Relaxed crystal structures

SnIr2Te2S (P21), relaxed in r2SCAN+rVV10:
{"group": "P2_1", "cell": {"a": 6.272, "b": 6.253, "c": 6.274, "beta": 90.35}, "sites": [["Ir", "2a", 0.0118, 0.0145, 0.7488], ["Ir", "2a", 0.5034, 0.5, 0.7345], ["Sn", "2a", 0.3825, 0.3853, 0.1294], ["S", "2a", 0.6153, 0.6275, 0.3707], ["Te", "2a", 0.1327, 0.635, 0.6209], ["Te", "2a", 0.8681, 0.3835, 0.8758]]}

SnIr2TeSe2 (P21), relaxed in r2SCAN+rVV10:
{"group": "P2_1", "cell": {"a": 6.246, "b": 6.235, "c": 6.28, "beta": 94.45}, "sites": [["Ir", "2a", 0.0017, 0.003, 0.7523], ["Ir", "2a", 0.5037, 0.5008, 0.7489], ["Sn", "2a", 0.3663, 0.3744, 0.1105], ["Te", "2a", 0.6284, 0.627, 0.3834], ["Se", "2a", 0.1322, 0.6287, 0.6306], ["Se", "2a", 0.8676, 0.3747, 0.8771]]}

Hf2Ir2SnTe (P-4m2), relaxed in r2SCAN+rVV10:
{"group": "P-4m2", "cell": {"a": 4.452, "c": 6.276}, "sites": [["Sn", "1a", 0, 0, 0], ["Te", "1c", 0.5, 0.5, 0.5], ["Hf", "1d", 0, 0, 0.5], ["Hf", "1b", 0.5, 0.5, 0], ["Ir", "2g", 0, 0.5, 0.2564]]}

SnIr2TeS2 (P21), relaxed in r2SCAN+rVV10:
{"group": "P2_1", "cell": {"a": 6.066, "b": 6.062, "c": 6.062, "beta": 92.01}, "sites": [["Ir", "2a", 0.0125, 0.9897, 0.7339], ["Ir", "2a", 0.4869, 0.487, 0.7272], ["Sn", "2a", 0.384, 0.372, 0.1303], ["S", "2a", 0.6191, 0.6127, 0.377], ["S", "2a", 0.1243, 0.6103, 0.626], ["Te", "2a", 0.8703, 0.3687, 0.8644]]}

SnIrTe (P21/c), relaxed in r2SCAN+rVV10:
{"group": "P2_1/c", "cell": {"a": 6.683, "b": 6.589, "c": 6.73, "beta": 114.48}, "sites": [["Ir", "4e", 0.279, 0.0007, 0.2966], ["Te", "4e", 0.3458, 0.3693, 0.1853], ["Sn", "4e", 0.1377, 0.6454, 0.3849]]}

PtSnOsTe2S (P21), relaxed in r2SCAN:
{"group": "P2_1", "cell": {"a": 6.29, "b": 6.341, "c": 6.364, "beta": 90.06}, "sites": [["Os", "2a", 0.0098, 0.0145, 0.7482], ["Pt", "2a", 0.4986, 0.4968, 0.7459], ["Sn", "2a", 0.3775, 0.3859, 0.1432], ["S", "2a", 0.6299, 0.623, 0.3566], ["Te", "2a", 0.1232, 0.6393, 0.6184], ["Te", "2a", 0.877, 0.38, 0.8825]]}

CoSnIrTe2S (P21), relaxed in r2SCAN+rVV10:
{"group": "P2_1", "cell": {"a": 6.168, "b": 6.158, "c": 6.182, "beta": 90.6}, "sites": [["Ir", "2a", 0.0123, 0.0145, 0.7488], ["Co", "2a", 0.5034, 0.4953, 0.7246], ["Sn", "2a", 0.3846, 0.3789, 0.1283], ["S", "2a", 0.6125, 0.6342, 0.3783], ["Te", "2a", 0.1426, 0.6311, 0.6245], ["Te", "2a", 0.8572, 0.3871, 0.8719]]}

SnIr2Te2Se (P21), relaxed in r2SCAN+rVV10:
{"group": "P2_1", "cell": {"a": 6.338, "b": 6.322, "c": 6.342, "beta": 91.04}, "sites": [["Ir", "2a", 0.0052, 0.01, 0.75], ["Ir", "2a", 0.5025, 0.5024, 0.742], ["Sn", "2a", 0.3789, 0.3809, 0.124], ["Se", "2a", 0.6191, 0.6284, 0.3734], ["Te", "2a", 0.1315, 0.6325, 0.6236], ["Te", "2a", 0.8676, 0.3802, 0.8764]]}

Hf2Rh2SnTe (P-4m2), relaxed in r2SCAN:
{"group": "P-4m2", "cell": {"a": 4.437, "c": 6.261}, "sites": [["Sn", "1a", 0, 0, 0], ["Te", "1c", 0.5, 0.5, 0.5], ["Hf", "1d", 0, 0, 0.5], ["Hf", "1b", 0.5, 0.5, 0], ["Rh", "2g", 0, 0.5, 0.2593]]}

Ti2Ir2SnTe (P-4m2), relaxed in r2SCAN:
{"group": "P-4m2", "cell": {"a": 4.35, "c": 6.137}, "sites": [["Sn", "1a", 0, 0, 0], ["Te", "1c", 0.5, 0.5, 0.5], ["Ti", "1d", 0, 0, 0.5], ["Ti", "1b", 0.5, 0.5, 0], ["Ir", "2g", 0, 0.5, 0.2577]]}

ScTaIr2SnTe (P-4m2), relaxed in r2SCAN:
{"group": "P-4m2", "cell": {"a": 4.412, "c": 6.272}, "sites": [["Sn", "1a", 0, 0, 0], ["Te", "1c", 0.5, 0.5, 0.5], ["Sc", "1d", 0, 0, 0.5], ["Ta", "1b", 0.5, 0.5, 0], ["Ir", "2g", 0, 0.5, 0.2393]]}

Zr2Ir2SnTe (P-4m2), relaxed in r2SCAN:
{"group": "P-4m2", "cell": {"a": 4.487, "c": 6.33}, "sites": [["Sn", "1a", 0, 0, 0], ["Te", "1c", 0.5, 0.5, 0.5], ["Zr", "1d", 0, 0, 0.5], ["Zr", "1b", 0.5, 0.5, 0], ["Ir", "2g", 0, 0.5, 0.2561]]}

ScZr2Ir3SnTe2 (Cm), relaxed in r2SCAN+rVV10:
{"group": "Im", "cell": {"a": 13.408, "b": 4.474, "c": 6.307, "beta": 89.93}, "sites": [["Sn", "2a", 0, 0, 0], ["Te", "2a", 0.3361, 0, -0.0084], ["Te", "2a", 0.6748, 0, -0.0067], ["Zr", "2a", 0.0041, 0, 0.5004], ["Sc", "2a", 0.3422, 0, 0.4918], ["Zr", "2a", 0.6648, 0, 0.4931], ["Ir", "2a", 0.5062, 0, 0.7539], ["Ir", "2a", 0.8361, 0, 0.7344], ["Ir", "2a", 0.1686, 0, 0.7462]]}

SnIr2Te2S (Pc), relaxed in r2SCAN+rVV10:
{"group": "Pc", "cell": {"a": 6.267, "b": 6.254, "c": 6.277, "beta": 90.43}, "sites": [["Ir", "2a", 0.99, 0.746, 0.75], ["Ir", "2a", 0.5076, 0.2649, 0.7391], ["Sn", "2a", 0.3856, 0.129, 0.1252], ["S", "2a", 0.6193, 0.3723, 0.3638], ["Te", "2a", 0.1314, 0.3779, 0.6194], ["Te", "2a", 0.8669, 0.1259, 0.8744]]}

SnIr2Te2S (P21/c), relaxed in r2SCAN+rVV10:
{"group": "P2_1/c", "cell": {"a": 6.279, "b": 6.343, "c": 12.593, "beta": 89.95}, "sites": [["Ir", "4e", -0.0045, 0.167, 0.3803], ["Ir", "4e", 0.5134, 0.1808, 0.1278], ["Sn", "4e", 0.1165, 0.053, 0.184], ["S", "4e", 0.881, 0.3103, 0.0709], ["Te", "4e", 0.6285, 0.0531, 0.3165], ["Te", "4e", 0.3574, 0.3133, 0.4377]]}

SnIr2Te2S (Pm), relaxed in r2SCAN+rVV10:
{"group": "Pm", "cell": {"a": 5.151, "b": 3.959, "c": 6.269, "beta": 90.21}, "sites": [["Ir", "1a", 0, 0, 0], ["Ir", "1b", 0.5263, 0.5, 0.5177], ["Sn", "1a", 0.2232, 0, 0.39], ["S", "1a", 0.8077, 0, 0.6345], ["Te", "1b", 0.7278, 0.5, 0.1473], ["Te", "1b", 0.2889, 0.5, 0.87]]}
